Relaxed surfaces of BaNiO2 (Cmcm)

Miller indices refer to the conventional cell with roughly a = 5.8 Å, b = 9.3 Å, c = 4.8 Å. A slab's termination, or an adsorbate's site, needn't be the most stable one. Unless it was free, the lattice is the bulk crystal's, which may come from another functional.

A (332) slab (16 Ba, 16 Ni and 32 O atoms), relaxed in r2SCAN+U:
64
Lattice="5.4321 0 0 -0.6124 17.2571 0 0 0 26.42" pbc="T T F"
O 4.628 13.152 8.144
Ba 4.356 16.033 8.126
O 3.076 0.54 8.322
O 1.326 3.738 8.505
Ni 4.905 11.389 8.523
Ni 2.287 2.171 8.576
O 4.808 9.565 8.881
Ba 5.091 6.776 9.122
O 2.317 6.35 9.215
Ba 2.077 9.724 9.342
Ni 2.516 4.52 9.665
O 0.536 11.954 9.855
Ni 4.704 13.363 9.958
O 3.53 14.854 10.104
O 2.602 2.72 10.291
Ba 5.243 2.884 10.525
Ba 2.765 0.061 10.79
O -0.59 17.176 10.764
O 3.777 5.241 10.946
Ni 2.385 6.523 11.052
O 1.09 7.905 11.15
Ni 4.827 15.37 11.326
Ba 2.06 13.432 11.83
O 2.311 10.298 11.906
Ba 5.033 10.605 11.853
O 4.804 13.562 11.855
Ni 2.346 8.484 12.433
Ni 0.061 0.112 12.641
O 0.673 15.953 12.578
O 4.241 1.514 12.729
O 2.396 6.683 12.956
Ba 2.75 3.933 13.191
Ba 5.092 6.657 13.229
O 0.014 3.906 13.464
O 3.601 9.075 13.691
Ni 2.349 10.477 13.779
O 1.125 11.893 13.842
Ni 0.064 2.105 13.987
O 0.099 0.291 14.514
O 2.426 14.284 14.565
Ba -0.262 14.414 14.59
Ba 2.197 17.241 14.567
Ni 2.402 12.476 15.094
O 1.319 2.684 15.27
Ni 0.025 4.066 15.368
O 4.065 5.348 15.474
Ba -0.356 10.528 15.63
O 2.387 10.67 15.656
Ba 2.599 7.705 15.895
O -0.192 7.869 16.129
O 3.7 12.992 16.316
Ni 2.526 14.484 16.462
O 1.262 15.892 16.565
Ni -0.106 6.069 16.755
Ba 0.332 0.865 17.078
O 0.093 4.24 17.205
Ba 2.751 3.813 17.298
O 3.034 1.024 17.539
Ni 0.123 8.418 17.844
O 1.084 6.851 17.915
Ni 2.325 16.457 17.897
O 4.766 10.049 18.098
Ba 2.873 11.813 18.294
O 2.602 14.694 18.276

A (111) slab (8 Ba, 8 Ni and 16 O atoms), relaxed in r2SCAN+U with the first 13 atoms held:
32
Lattice="5.4321 0 0 2.4098 6.8012 0 0 0 28.3999" pbc="T T F"
Ni 5.432 1.658 11.624
O 2.443 6.585 11.795
Ba 5.132 6.426 11.949
O 1.294 2.002 12.948
Ni 5.432 3.317 13.324
O 4.138 4.631 13.701
Ba 0.3 0.207 14.699
O 2.989 0.048 14.854
Ni 5.432 4.975 15.024
O 5.465 3.1 15.194
Ba 2.722 2.941 15.349
O 6.726 5.319 16.347
Ni 5.432 6.633 16.724
O 5.309 0.134 8.037
Ba 2.647 0.673 8.106
Ni 2.524 5.052 8.173
O 2.43 3.215 8.331
Ba 5.161 3.303 8.816
O 3.803 5.549 9.549
Ni 7.827 6.77 9.897
O 4.146 1.316 10.271
O 5.404 3.538 11.427
Ba 2.699 3.787 11.464
O 1.731 1.131 17.089
O 3.074 3.339 18.128
Ba 5.829 3.752 18.332
Ni 3.062 1.493 18.382
O 5.508 6.444 18.549
Ba 2.728 6.606 19.216
O 4.345 1.898 19.665
Ni 3.137 3.26 19.932
O 2.01 4.475 20.338

A (223) slab (16 Ba, 16 Ni and 32 O atoms), relaxed in r2SCAN+U with the first 24 atoms held:
64
Lattice="5.4321 0 0 1.7975 17.422 0 0 0 26.5782" pbc="T T F"
Ni 1.797 14.833 11.417
O 4.853 7.585 11.881
Ba 2.11 7.399 12.002
O 5.935 16.048 12.043
O 3.704 2.865 12.118
Ni 4.82 9.457 12.08
Ba 2.098 11.514 12.158
O 4.786 11.329 12.279
Ni 2.41 4.081 12.744
O 1.831 14.255 13.208
Ba 4.52 14.07 13.329
O 1.116 5.297 13.37
O 6.114 9.536 13.445
Ni 1.797 16.127 13.407
Ba 2.71 0.763 13.486
O 5.399 0.577 13.606
Ni 4.82 10.752 14.071
O 2.443 3.504 14.536
Ba 5.132 3.318 14.657
Ni 2.41 5.376 14.735
O 3.525 11.967 14.697
Ba 5.12 7.433 14.813
O 3.092 16.206 14.772
O 2.377 7.248 14.934
O 4.711 5.258 8.002
Ni 5.007 6.978 8.082
Ba 2.022 4.803 8.198
O 3.563 0.271 8.312
O 4.831 8.882 8.313
Ba 2.111 9.196 8.388
Ni 2.344 1.353 8.84
O 1.888 11.634 9.101
O 1.163 2.769 9.372
Ni 2.013 13.439 9.382
O 0.803 7.101 9.453
Ba 4.625 11.551 9.643
O 1.751 15.253 9.591
Ba 4.532 15.749 9.598
Ni 4.838 8.219 10.084
Ba 5.086 0.819 10.53
O 2.355 0.94 10.612
Ni 2.415 2.815 10.748
O 3.506 9.4 10.686
O 3.153 13.61 10.805
O 2.384 4.69 10.932
Ba 5.084 4.884 10.902
Ni 0.001 0.007 15.398
O 4.861 10.179 15.794
O 4.066 1.2 15.999
Ni 4.842 12.02 16.049
O 3.649 5.443 16.098
O 4.889 13.925 16.196
Ba 2.162 14.035 16.33
Ba 2.025 10.084 16.479
Ni 2.419 6.822 16.674
O 1.182 7.843 17.226
O 1.799 16.914 17.186
Ba 4.492 16.506 17.302
Ni 5.236 1.342 17.364
Ba 2.795 3.503 17.383
O 6.111 12.113 17.398
O 5.532 3.064 17.478
Ni 4.92 13.427 17.947
O 3.703 14.51 18.507

A (001) slab (12 Ba, 12 Ni and 24 O atoms), relaxed in r2SCAN+U:
48
Lattice="5.4321 0 0 -0.6124 9.7365 0 0 0 30.0481" pbc="T T F"
Ba 4.962 3.215 7.679
O 2.219 3.628 7.882
O 4.289 0.97 7.954
Ni 2.566 4.886 9.045
Ni 0.014 0.272 9.051
Ba 2.675 1.581 10.037
O 3.734 4.167 10.219
O 0.532 9.051 10.217
O 2.423 6.277 10.298
O -0.055 1.486 10.382
Ba -0.28 6.6 10.486
Ni 2.42 4.804 11.437
Ni 4.755 9.699 11.472
Ba 5.138 3.109 12.611
O 2.459 3.351 12.634
O 1.128 5.489 12.626
O 4.84 8.217 12.645
O 4.119 0.62 12.718
Ba 2.122 8.021 12.706
Ni 2.428 4.809 13.816
Ni -0.606 9.674 13.857
O -0.016 1.399 15.041
Ba 2.721 1.621 14.963
O 3.717 4.126 15.014
O 2.394 6.267 15.007
O 0.695 8.994 15.034
Ba -0.302 6.489 15.085
Ni 2.416 4.805 16.191
Ni -0.594 9.677 16.232
Ba 5.145 3.153 17.342
O 1.096 5.488 17.33
O 4.15 0.62 17.422
O 2.431 3.349 17.403
Ba 2.116 7.977 17.437
O 4.869 8.219 17.414
Ni 2.346 4.831 18.577
Ni -0.602 9.672 18.611
Ba 2.742 1.731 19.562
O 2.355 6.354 19.666
O 0.013 1.409 19.75
O 3.554 4.183 19.831
O 0.712 9.036 19.829
Ba -0.347 6.45 20.011
Ni 0.156 0.018 21.003
Ni 2.424 5.141 20.997
O 1.267 5.838 22.094
O 4.629 8.496 22.166
Ba 1.94 8.083 22.369

A (203) slab (16 Ba, 16 Ni and 32 O atoms), relaxed in r2SCAN+U with the first 25 atoms held:
64
Lattice="9.2301 0 0 4.6151 9.82 0 0 0 27.0535" pbc="T T F"
Ba 6.04 5.59 11.448
O 0.742 0.527 11.532
Ni 4.615 2.508 11.795
O 8.488 4.488 12.057
Ba 7.805 9.246 12.141
O 3.873 4.183 12.225
Ni 9.23 6.164 12.488
O 5.357 8.144 12.75
Ba 10.655 3.082 12.834
O 9.972 7.84 12.918
Ni 0 0 13.18
O 3.873 1.98 13.443
Ba 3.19 6.738 13.527
O 8.488 1.676 13.611
Ni 4.615 3.656 13.873
O 9.972 5.637 14.135
Ba 6.04 0.574 14.22
O 5.357 5.332 14.304
Ni 9.23 7.312 14.566
O 13.103 9.293 14.828
Ba 7.805 4.23 14.912
O 8.488 8.988 14.997
Ni 9.23 1.148 15.259
O 5.357 3.129 15.521
Ba 6.04 7.887 15.605
O 9.242 2.094 8
Ba 1.394 0.163 8.412
Ni 9.72 3.702 8.438
O 10.097 5.484 8.822
O 5.197 5.93 8.78
Ni 4.354 7.354 9.158
O 8.395 9.664 9.285
Ba 3.304 4.443 9.448
O 13.019 9.136 9.482
Ba 10.4 7.947 9.659
Ni 4.723 1.234 9.778
O 5.361 2.95 10.155
O 10.103 3.408 10.166
Ba 7.871 1.871 10.371
Ni 9.246 5.033 10.423
O 3.682 7.034 10.809
O 8.493 6.705 10.903
Ni 4.554 8.678 11.126
O 5.382 0.844 11.408
O 9.984 2.835 15.718
Ni 4.63 4.802 15.941
O 8.471 6.776 16.243
Ba 3.135 1.6 16.45
O 3.849 6.474 16.373
Ni 9.275 8.432 16.635
Ba 10.713 5.29 16.797
O 5.557 0.228 17.009
O 0.609 0.738 16.998
Ni 9.286 2.487 17.366
O 3.873 4.272 17.575
Ba 12.578 8.837 17.627
O 8.496 4.023 17.923
Ni 4.554 5.975 18.006
Ba 5.961 2.841 18.123
O 10.037 7.853 18.262
O 5.552 7.379 18.402
Ni 9.585 9.67 18.679
Ba 7.89 6.476 18.756
O 4.262 1.362 19.076

A (221) slab (20 Ba, 20 Ni and 40 O atoms), relaxed in r2SCAN+U:
80
Lattice="10.8641 0 0 2.4098 10.6736 0 0 0 26.631" pbc="T T F"
Ni 2.569 7.869 7.948
O 2.078 6.365 8.534
O 3.458 9.132 8.659
O 9.634 1.213 8.828
O 7.784 6.186 8.828
Ba 10.168 6.993 8.907
Ni 13.117 10.447 8.883
O 4.14 1.324 8.999
Ba 5.486 6.669 8.988
Ba 8.123 3.743 9.079
Ba 2.652 3.793 9.061
O 9.02 9.321 9.246
Ni 7.748 10.571 9.212
O 10.77 3.72 9.332
O 5.309 3.893 9.354
Ni 10.873 1.977 9.967
Ni 5.393 2.151 10.078
O 0.048 0.178 10.636
Ba 8.116 0.216 10.877
O 5.42 0.449 10.93
Ba 2.711 0.347 11.033
O 1.309 2.737 11.141
Ni 10.873 4.127 11.127
O 9.646 5.539 11.099
O 4.13 5.657 11.104
O 6.717 2.92 11.213
Ni 5.402 4.269 11.171
Ba 2.706 8.081 11.301
Ba 8.131 8.149 11.392
O 10.858 7.984 11.471
O 5.388 8.101 11.481
Ni 10.918 6.261 12.233
Ni 5.411 6.379 12.28
O 10.939 4.535 12.99
O 5.458 4.659 13.022
Ba 2.747 4.461 13.161
Ba 8.144 4.481 13.159
O 9.622 9.764 13.19
Ni 10.903 8.395 13.298
Ni 5.393 8.512 13.333
O 4.071 9.86 13.255
O 12.225 7.046 13.376
O 6.674 7.142 13.441
Ba 5.743 1.752 13.472
Ba 11.14 1.771 13.47
O 8.428 1.574 13.609
O 2.948 1.698 13.641
Ni 10.885 10.527 14.351
Ni 5.378 10.646 14.398
O 10.908 8.806 15.15
Ba 8.166 8.757 15.239
O 5.438 8.923 15.16
Ba 2.726 8.826 15.33
O 7.169 3.313 15.418
O 9.757 0.576 15.527
O 4.24 0.694 15.532
Ni 8.485 1.964 15.46
Ni 3.013 2.106 15.504
O 1.713 3.496 15.49
Ba 11.175 5.886 15.598
O 8.466 5.784 15.701
Ba 5.77 6.017 15.754
O 2.974 6.055 15.995
Ni 8.493 4.081 16.553
Ni 3.013 4.255 16.664
O 8.577 2.34 17.277
O 3.116 2.513 17.299
Ni 8.548 6.335 17.419
O 7.276 7.586 17.385
Ba 11.234 2.44 17.57
Ba 5.763 2.489 17.552
O 9.746 4.909 17.632
Ba 10.811 10.238 17.643
Ni 3.179 6.459 17.748
Ba 6.128 9.913 17.724
O 6.102 0.047 17.803
O 4.253 5.02 17.803
O 1.974 7.775 17.972
O 3.354 10.541 18.097
Ni 2.864 9.037 18.683

A (223) slab (32 Ba, 32 Ni and 64 O atoms), relaxed in r2SCAN+U with the first 46 atoms held:
128
Lattice="5.4321 0 0 -1.8371 34.844 0 0 0 26.417" pbc="T T F"
O 1.294 1.374 11.256
Ba -0.312 10.023 11.296
O 3.092 18.796 11.256
Ba 1.485 27.445 11.296
O 2.377 9.837 11.417
O -1.258 27.259 11.417
Ni 0 2.589 11.881
Ni 1.797 20.011 11.881
O -0.579 12.764 12.346
O 1.218 30.186 12.346
O 4.138 3.805 12.507
Ba 2.11 12.578 12.467
Ni -0.612 14.636 12.545
O 0.503 21.227 12.507
Ba -1.525 30 12.467
Ni 1.185 32.058 12.545
O 3.704 8.044 12.583
Ba 2.098 16.693 12.623
O 0.07 25.466 12.583
Ba -1.537 34.115 12.623
O -0.646 16.507 12.744
O 1.152 33.929 12.744
Ni 2.41 9.26 13.208
Ni -1.225 26.682 13.208
O 0.033 2.012 13.673
O 1.831 19.434 13.673
Ba 2.722 1.826 13.794
O 1.116 10.475 13.834
Ba -0.912 19.248 13.794
O 2.913 27.897 13.834
Ni 0 3.884 13.872
O 0.682 14.715 13.91
Ni 1.797 21.306 13.872
O 2.479 32.137 13.91
Ba 2.71 5.942 13.95
Ba -0.925 23.364 13.95
O -0.033 5.756 14.071
O 1.764 23.178 14.071
Ni -0.612 15.93 14.536
Ni 1.185 33.352 14.536
O 2.443 8.683 15
O -1.191 26.105 15
Ba -0.3 8.497 15.121
Ba 1.497 25.919 15.121
O 3.525 17.146 15.161
O -0.109 34.568 15.161
Ni 5.09 0.021 7.827
O 1.159 27.792 8.412
O 4.757 10.377 8.454
O 4.056 1.275 8.567
Ba 2.049 9.961 8.647
Ni -0.412 12.107 8.56
Ba 3.856 27.234 8.614
Ni 1.415 29.503 8.55
O 3.551 5.46 8.698
O -0.118 22.906 8.661
O -0.662 13.959 8.765
O 0.315 18.652 8.806
O 1.186 31.379 8.756
Ba -1.495 31.666 8.842
Ba 2.04 14.504 8.943
Ni 2.339 6.517 9.301
Ni 4.13 23.94 9.3
O -1.637 34.218 9.435
Ba 2.745 3.316 9.585
Ba -0.942 20.654 9.555
Ni 0.049 1.317 9.815
O 1.166 7.925 9.836
O 0.788 12.244 9.908
O 1.799 16.748 9.916
Ni 1.719 18.645 9.912
O 2.934 25.339 9.861
O 2.582 29.658 9.926
Ba -0.875 16.85 10.006
Ba 0.966 34.251 10.028
O -0.058 3.125 10.137
O 1.716 20.533 10.133
Ni -0.628 13.361 10.558
Ni 1.19 30.791 10.551
Ba 5.071 5.881 10.869
Ba 1.434 23.186 10.854
O 2.367 6.109 11.07
O 4.176 23.546 11.069
O -0.131 31.993 11.149
Ni 2.414 7.97 11.218
O 3.501 14.525 11.186
Ni -1.22 25.386 11.225
Ni 2.405 10.556 15.192
O 3.116 21.417 15.231
Ni -1.229 27.972 15.199
O 1.316 3.949 15.268
O 2.441 12.395 15.348
O -1.182 29.833 15.347
Ba 1.546 30.061 15.548
Ba -0.249 12.756 15.563
Ni -0.005 5.151 15.866
Ni 1.813 22.581 15.859
O -0.531 15.409 16.284
O 1.243 32.817 16.28
Ba 0.22 1.69 16.389
Ba 2.06 19.092 16.411
O 4.035 6.284 16.491
Ni -0.534 17.296 16.505
O -0.614 19.194 16.501
O 0.397 23.698 16.509
O 3.684 10.603 16.556
O 0.019 28.017 16.581
Ni 1.137 34.624 16.602
Ba -1.56 32.625 16.832
Ba 2.127 15.288 16.862
O 2.822 1.724 16.982
Ni 2.487 12.002 17.117
Ni -1.154 29.424 17.116
Ba -0.855 21.437 17.474
Ba 2.68 4.276 17.575
O 0.87 17.29 17.611
O -0.001 4.563 17.661
O 1.847 21.983 17.652
O 3.067 30.482 17.719
Ba 2.761 8.708 17.803
O 1.304 13.036 17.756
Ba -0.864 25.981 17.77
Ni -0.23 6.438 17.867
Ni 1.597 23.835 17.857
O 2.561 34.667 17.85
O 0.026 8.15 18.005
O 1.86 25.565 17.963
Ni 3.364 1.077 18.59
